Relaxed structures: P63mc AlN(11-20) on Pnnm RuAs2(010)

3 cells of AlN(11-20) on 5 of RuAs2(010), with [1-100] along [100]; the film is strained by +1.0% and +0.3% in the plane and −0.3% along its normal. The learned potential PET-MAD placed the film on the substrate, for up to three pairs of terminations. DFT then relaxed up to 6 Å on each side of the interface, with the rest of the substrate held and the rest of the film rigid, and the same atoms of each slab alone.

The interface (72 Al, 80 As, 72 N and 40 Ru atoms), relaxed in r2SCAN+rVV10:
264
Lattice="0 5.4274 0 -14.9583 0 0 0 0 56" pbc="T T F"
As -14.956 4.524 7.107
As -11.964 4.524 7.107
As -8.973 4.524 7.107
As -5.981 4.524 7.107
As -2.989 4.524 7.107
Ru -13.462 2.789 8.05
Ru -10.47 2.789 8.05
Ru -7.478 2.789 8.05
Ru -4.487 2.789 8.05
Ru -1.495 2.789 8.05
As -14.951 0.959 8.763
As -11.96 0.959 8.763
As -8.968 0.959 8.763
As -5.976 0.959 8.763
As -2.985 0.959 8.763
As -13.456 3.649 10.232
As -10.464 3.649 10.232
As -7.473 3.649 10.232
As -4.481 3.649 10.232
As -1.49 3.649 10.232
Ru -14.952 0.01 11.045
Ru -11.96 0.01 11.045
Ru -8.969 0.01 11.045
Ru -5.977 0.01 11.045
Ru -2.985 0.01 11.045
As -13.456 1.773 11.874
As -10.465 1.773 11.874
As -7.473 1.773 11.874
As -4.481 1.773 11.874
As -1.49 1.773 11.874
As -11.967 4.502 13.304
As -8.975 4.502 13.304
As -5.983 4.502 13.304
As -2.992 4.502 13.304
As 0 4.502 13.304
Ru -13.463 2.714 14.131
Ru -10.471 2.714 14.131
Ru -7.479 2.714 14.131
Ru -4.487 2.714 14.131
Ru -1.496 2.714 14.131
As -11.967 0.925 14.958
As -8.975 0.925 14.958
As -5.983 0.925 14.958
As -2.992 0.925 14.958
As 0 0.925 14.958
As -13.463 3.639 16.401
As -10.471 3.639 16.401
As -7.479 3.639 16.401
As -4.487 3.639 16.401
As -1.496 3.639 16.401
Ru -11.967 0 17.228
Ru -8.975 0 17.228
Ru -5.983 0 17.228
Ru -2.992 0 17.228
Ru 0 0 17.228
As -13.463 1.789 18.055
As -10.471 1.789 18.055
As -7.479 1.789 18.055
As -4.487 1.789 18.055
As -1.496 1.789 18.055
As -11.967 4.502 19.497
As -8.975 4.502 19.497
As -5.983 4.502 19.497
As -2.992 4.502 19.497
As 0 4.502 19.497
Ru -13.463 2.714 20.324
Ru -10.471 2.714 20.324
Ru -7.479 2.714 20.324
Ru -4.487 2.714 20.324
Ru -1.496 2.714 20.324
As -11.967 0.925 21.151
As -8.975 0.925 21.151
As -5.983 0.925 21.151
As -2.992 0.925 21.151
As 0 0.925 21.151
As -13.463 3.639 22.593
As -10.471 3.639 22.593
As -7.479 3.639 22.593
As -4.487 3.639 22.593
As -1.496 3.639 22.593
Ru -11.967 0 23.42
Ru -8.975 0 23.42
Ru -5.983 0 23.42
Ru -2.992 0 23.42
Ru 0 0 23.42
As -13.463 1.789 24.247
As -10.471 1.789 24.247
As -7.479 1.789 24.247
As -4.487 1.789 24.247
As -1.496 1.789 24.247
As -0.014 4.48 25.642
As -11.953 4.484 25.684
As -8.976 4.495 25.698
As -5.974 4.497 25.671
As -2.998 4.503 25.702
Ru -13.443 2.727 26.479
Ru -7.492 2.736 26.506
Ru -4.493 2.72 26.516
Ru -1.503 2.708 26.508
Ru -10.469 2.702 26.554
As -5.969 0.937 27.313
As -0.007 0.911 27.258
As -11.953 0.908 27.362
As -8.98 0.915 27.389
As -2.991 0.925 27.39
As -13.501 3.689 28.681
As -7.433 3.726 28.743
As -1.515 3.697 28.747
As -10.486 3.693 28.783
As -4.494 3.691 28.794
Ru -0.054 0.028 29.517
Ru -5.953 0.122 29.587
Ru -2.974 0.024 29.652
Ru -12.032 5.393 29.693
Ru -8.987 5.412 29.735
As -13.524 1.786 30.184
As -10.552 1.803 30.334
As -7.478 1.798 30.258
As -1.375 1.814 30.3
As -4.46 1.861 30.445
Al -0.258 4.614 31.873
N -10.903 2.769 31.978
N -1.122 2.792 31.958
Al -10.362 4.62 32
N -8.545 4.701 32.009
Al -5.284 4.823 32.001
N -3.413 4.773 31.969
N -13.315 4.606 32.077
Al -12.795 2.887 32.165
Al -3.023 3.014 32.17
Al -7.71 3.076 32.228
N -5.9 3.137 32.302
N -10.924 0.148 33.529
N -0.906 0.099 33.469
Al -7.831 0.228 33.49
Al -2.816 0.192 33.502
Al -0.381 1.903 33.518
Al -12.82 0.151 33.558
N -5.939 0.274 33.565
N -13.437 1.935 33.607
Al -10.285 1.921 33.579
N -8.427 2.009 33.599
Al -5.329 2.037 33.637
N -3.432 1.976 33.641
Al -12.831 2.88 35.13
N -10.924 2.876 35.078
Al -7.814 2.913 35.146
Al -2.833 2.904 35.141
N -0.931 2.862 35.069
N -13.404 4.676 35.117
Al -10.309 4.678 35.091
N -8.412 4.713 35.077
Al -5.338 4.726 35.084
N -3.419 4.705 35.078
Al -0.345 4.668 35.07
N -5.926 2.932 35.183
N -10.911 0.174 36.634
Al -7.821 0.187 36.641
Al -2.842 0.178 36.639
N -0.935 0.167 36.625
Al -0.351 1.972 36.645
Al -12.816 0.171 36.652
N -5.919 0.197 36.653
N -13.405 1.969 36.665
Al -10.325 1.978 36.651
N -8.43 1.983 36.661
Al -5.323 1.99 36.675
N -3.42 1.979 36.669
Al -12.812 2.895 38.197
N -10.909 2.9 38.197
Al -7.826 2.895 38.197
N -5.923 2.9 38.197
Al -2.84 2.895 38.197
N -0.937 2.9 38.197
N -13.403 4.696 38.197
Al -10.32 4.701 38.197
N -8.417 4.696 38.197
Al -5.333 4.701 38.197
N -3.431 4.696 38.197
Al -0.347 4.701 38.197
Al -12.812 0.181 39.743
N -10.909 0.186 39.743
Al -7.826 0.181 39.743
N -5.923 0.186 39.743
Al -2.84 0.181 39.743
N -0.937 0.186 39.743
N -13.403 1.982 39.744
Al -10.32 1.987 39.744
N -8.417 1.982 39.744
Al -5.333 1.987 39.744
N -3.431 1.982 39.744
Al -0.347 1.987 39.744
Al -12.812 2.895 41.29
N -10.909 2.9 41.29
Al -7.826 2.895 41.29
N -5.923 2.9 41.29
Al -2.84 2.895 41.29
N -0.937 2.9 41.29
N -13.403 4.696 41.29
Al -10.32 4.701 41.29
N -8.417 4.696 41.29
Al -5.333 4.701 41.29
N -3.431 4.696 41.29
Al -0.347 4.701 41.29
Al -12.812 0.181 42.837
N -10.909 0.186 42.836
Al -7.826 0.181 42.837
N -5.923 0.186 42.836
Al -2.84 0.181 42.837
N -0.937 0.186 42.836
N -13.403 1.982 42.837
Al -10.32 1.987 42.837
N -8.417 1.982 42.837
Al -5.333 1.987 42.837
N -3.431 1.982 42.837
Al -0.347 1.987 42.837
Al -12.813 2.898 44.377
N -10.911 2.9 44.379
Al -7.827 2.898 44.377
N -5.925 2.9 44.379
Al -2.841 2.898 44.377
N -0.939 2.9 44.379
N -13.405 4.696 44.38
Al -10.32 4.699 44.378
N -8.419 4.696 44.38
Al -5.333 4.699 44.378
N -3.433 4.696 44.38
Al -0.347 4.699 44.378
Al -12.814 0.186 45.906
N -10.908 0.178 45.925
Al -7.828 0.186 45.906
N -5.922 0.178 45.925
Al -2.842 0.186 45.906
N -0.936 0.178 45.925
N -13.401 1.993 45.926
Al -10.321 1.983 45.906
N -8.414 1.993 45.926
Al -5.335 1.983 45.906
N -3.428 1.993 45.926
Al -0.349 1.983 45.906
Al -12.823 2.91 47.515
N -10.921 2.901 47.479
Al -7.837 2.91 47.515
N -5.935 2.901 47.479
Al -2.851 2.91 47.515
N -0.949 2.901 47.479
N -13.415 4.697 47.479
Al -10.33 4.689 47.516
N -8.428 4.697 47.479
Al -5.343 4.689 47.516
N -3.442 4.697 47.479
Al -0.357 4.689 47.516
Al -12.72 0.352 48.813
Al -7.734 0.352 48.813
Al -2.748 0.352 48.813
Al -10.227 1.819 48.814
Al -5.241 1.819 48.814
Al -0.255 1.819 48.814
N -10.957 0.192 48.983
N -5.971 0.192 48.983
N -0.985 0.192 48.983
N -13.45 1.979 48.983
N -8.463 1.979 48.983
N -3.477 1.979 48.983

The strained slab of P63mc AlN(11-20) alone (72 Al and 72 N atoms), relaxed in r2SCAN+rVV10:
144
Lattice="0 5.4274 0 -14.9583 0 0 0 0 30.24" pbc="T T F"
N -10.963 2.921 6.64
N -5.977 2.921 6.64
N -0.991 2.921 6.64
N -13.456 4.708 6.64
N -8.47 4.708 6.64
N -3.484 4.708 6.64
Al -12.73 3.076 6.809
Al -7.744 3.076 6.809
Al -2.758 3.076 6.809
Al -10.237 4.553 6.809
Al -5.251 4.553 6.809
Al -0.265 4.553 6.809
Al -12.833 0.211 8.114
Al -7.847 0.211 8.113
Al -2.861 0.211 8.114
Al -10.34 1.991 8.114
Al -5.354 1.991 8.114
Al -0.368 1.991 8.114
N -10.932 0.202 8.154
N -5.946 0.202 8.154
N -0.959 0.202 8.154
N -13.425 1.999 8.154
N -8.439 1.999 8.154
N -3.453 1.999 8.154
Al -12.823 2.916 9.721
N -10.917 2.907 9.706
Al -7.837 2.916 9.721
N -5.931 2.907 9.706
Al -2.851 2.916 9.721
N -0.945 2.907 9.706
N -13.411 4.721 9.706
Al -10.33 4.712 9.721
N -8.424 4.721 9.706
Al -5.344 4.712 9.721
N -3.438 4.721 9.706
Al -0.358 4.712 9.721
Al -12.824 0.198 11.252
N -10.921 0.203 11.257
Al -7.838 0.198 11.252
N -5.935 0.203 11.257
Al -2.851 0.198 11.252
N -0.949 0.203 11.257
N -13.414 1.998 11.256
Al -10.33 2.002 11.252
N -8.428 1.998 11.256
Al -5.344 2.002 11.252
N -3.442 1.998 11.256
Al -0.358 2.002 11.252
Al -12.822 2.911 12.801
N -10.919 2.916 12.801
Al -7.836 2.911 12.801
N -5.933 2.916 12.801
Al -2.85 2.911 12.801
N -0.947 2.916 12.801
N -13.413 4.712 12.801
Al -10.33 4.717 12.801
N -8.427 4.712 12.801
Al -5.344 4.717 12.801
N -3.441 4.712 12.801
Al -0.357 4.717 12.801
Al -12.822 0.197 14.348
N -10.919 0.202 14.347
Al -7.836 0.197 14.348
N -5.933 0.202 14.347
Al -2.85 0.197 14.348
N -0.947 0.202 14.347
N -13.413 1.998 14.348
Al -10.33 2.003 14.348
N -8.427 1.998 14.348
Al -5.344 2.003 14.348
N -3.441 1.998 14.348
Al -0.357 2.003 14.348
Al -12.822 2.911 15.894
N -10.919 2.916 15.894
Al -7.836 2.911 15.894
N -5.933 2.916 15.894
Al -2.85 2.911 15.894
N -0.947 2.916 15.894
N -13.413 4.712 15.894
Al -10.33 4.717 15.894
N -8.427 4.712 15.894
Al -5.344 4.717 15.894
N -3.441 4.712 15.894
Al -0.357 4.717 15.894
Al -12.822 0.197 17.441
N -10.919 0.202 17.44
Al -7.836 0.197 17.441
N -5.933 0.202 17.44
Al -2.85 0.197 17.441
N -0.947 0.202 17.44
N -13.413 1.998 17.441
Al -10.33 2.003 17.441
N -8.427 1.998 17.441
Al -5.344 2.003 17.441
N -3.441 1.998 17.441
Al -0.357 2.003 17.441
Al -12.823 2.914 18.981
N -10.921 2.916 18.983
Al -7.837 2.914 18.981
N -5.935 2.916 18.983
Al -2.851 2.914 18.981
N -0.949 2.916 18.983
N -13.415 4.712 18.984
Al -10.33 4.715 18.982
N -8.429 4.712 18.984
Al -5.344 4.715 18.982
N -3.443 4.712 18.984
Al -0.357 4.715 18.982
Al -12.824 0.202 20.51
N -10.918 0.194 20.529
Al -7.838 0.202 20.51
N -5.932 0.194 20.529
Al -2.852 0.202 20.51
N -0.946 0.194 20.529
N -13.411 2.009 20.53
Al -10.331 1.999 20.511
N -8.424 2.009 20.53
Al -5.345 1.999 20.511
N -3.438 2.009 20.53
Al -0.359 1.999 20.511
Al -12.833 2.926 22.119
N -10.931 2.917 22.083
Al -7.847 2.926 22.119
N -5.945 2.917 22.083
Al -2.861 2.926 22.119
N -0.959 2.917 22.083
N -13.425 4.713 22.083
Al -10.339 4.705 22.12
N -8.438 4.713 22.083
Al -5.353 4.705 22.12
N -3.452 4.713 22.083
Al -0.367 4.705 22.12
Al -12.73 0.368 23.417
Al -7.744 0.368 23.417
Al -2.758 0.368 23.417
Al -10.237 1.835 23.418
Al -5.251 1.835 23.418
Al -0.265 1.835 23.418
N -10.967 0.208 23.587
N -5.981 0.208 23.587
N -0.995 0.208 23.587
N -13.46 1.995 23.587
N -8.473 1.995 23.587
N -3.487 1.995 23.587
